Relaxed structures: SiH2F2

In SiH2F2, every Si atom was replaced by Ge or Sn. Each began in the structure of SiH2F2, and the atoms and the lattice relaxed within its symmetry.

SiH2F2 (C2/c), relaxed in r2SCAN+D3(BJ) (VASP) (doubtful):
{"group": "C2/c", "cell": {"a": 8.519, "b": 4.102, "c": 7.798, "beta": 116.71}, "sites": [["F", "8f", 0.1225, 0.4895, 0.4194], ["H", "8f", 0.1103, 0.062, 0.1864], ["Si", "4e", 0, 0.2496, 0.25]]}

SiH2F2 (C2/c), relaxed in rev-vdW-DF2 (VASP):
{"group": "C2/c", "cell": {"a": 8.63, "b": 4.214, "c": 7.944, "beta": 116.51}, "sites": [["F", "8f", 0.1236, 0.4917, 0.4167], ["H", "8f", 0.1083, 0.0731, 0.184], ["Si", "4e", 0, 0.2557, 0.25]]}

SnH2F2 (C2/c), unstable to distortion according to a learned potential, relaxed in r2SCAN+D3(BJ) (VASP) (doubtful):
{"group": "C2/c", "cell": {"a": 8.333, "b": 4.443, "c": 6.9, "beta": 103.61}, "sites": [["F", "8f", 0.023, 0.244, 0.4333], ["H", "8f", 0.2, 0.2277, 0.8138], ["Sn", "4e", 0, 0.136, 0.75]]}

SnH2F2 (C2/c), unstable to distortion according to a learned potential, relaxed in rev-vdW-DF2 (VASP):
{"group": "C2/c", "cell": {"a": 8.336, "b": 4.644, "c": 7.001, "beta": 103.99}, "sites": [["F", "8f", 0.0165, 0.243, 0.4344], ["H", "8f", 0.2019, 0.2073, 0.8129], ["Sn", "4e", 0, 0.1178, 0.75]]}
